Relaxed structures from a DFT study of a free-standing (110) film of 6 cation layers cut from non-polar orthorhombic (Pbcn) HfO2; indexed on a 4.9 × 5.7 × 5.2 Å cell, bare

They can include metastable forms, forms that only their symmetry keeps from distorting, and reference structures, such as a clean host or a free molecule. Many lattices were held, and may come from another functional. Learned potentials proposed many of the starting structures, and made any amorphous part.

A film (24 Hf and 48 O atoms), relaxed in r2SCAN+rVV10:
72
Lattice="5.2045 0 0 0 7.5226 0 0 0 34.9" pbc="T T F"
O 0.244 0.619 7.004
O 2.307 4.39 7.002
O 4.809 3.535 7.606
O 2.951 7.296 7.609
Hf 3.97 1.68 7.674
Hf 3.791 5.442 7.674
O 2.163 2.081 8.629
O 0.391 5.842 8.635
Hf 1.259 0.155 8.707
Hf 1.298 3.918 8.705
O 4.768 1.25 9.435
O 2.994 5.008 9.435
O 2.147 0.099 10.63
O 0.413 3.857 10.629
Hf 3.837 1.097 11.265
Hf 3.928 4.859 11.264
O 3.003 2.933 11.435
O 4.764 6.694 11.434
O 0.362 1.521 12.342
O 2.198 5.282 12.339
Hf 1.288 3.321 12.516
Hf 1.275 7.083 12.517
O 2.962 0.607 13.123
O 4.805 4.37 13.122
O 2.182 3.26 14.356
O 0.382 7.02 14.357
Hf 3.891 0.535 14.939
Hf 3.878 4.295 14.939
O 4.782 2.347 15.149
O 2.989 6.108 15.15
O 2.185 0.937 16.045
O 0.381 4.698 16.046
Hf 1.285 2.747 16.251
Hf 1.282 6.507 16.251
O 4.788 0.027 16.825
O 2.984 3.786 16.825
O 0.382 2.68 18.075
O 2.186 6.442 18.075
Hf 3.887 3.722 18.65
Hf 3.885 7.482 18.649
O 2.985 1.77 18.855
O 4.789 5.531 18.855
O 0.388 0.36 19.751
O 2.181 4.121 19.751
Hf 1.278 2.172 19.961
Hf 1.291 5.934 19.962
O 4.787 3.209 20.544
O 2.987 6.969 20.544
O 2.206 2.099 21.779
O 0.362 5.859 21.779
Hf 3.893 3.147 22.384
Hf 3.88 6.909 22.385
O 4.805 1.186 22.56
O 2.969 4.948 22.56
O 0.403 3.536 23.467
O 2.164 7.297 23.466
Hf 1.33 1.611 23.637
Hf 1.239 5.371 23.636
O 3.019 2.61 24.271
O 4.754 6.373 24.271
O 0.396 1.46 25.466
O 2.172 5.223 25.466
Hf 3.906 2.555 26.194
Hf 3.867 6.315 26.194
O 3.001 0.629 26.27
O 4.774 4.39 26.267
Hf 1.195 1.03 27.226
Hf 1.374 4.792 27.227
O 2.212 2.936 27.292
O 0.356 6.698 27.294
O 4.919 2.089 27.897
O 2.857 5.845 27.898
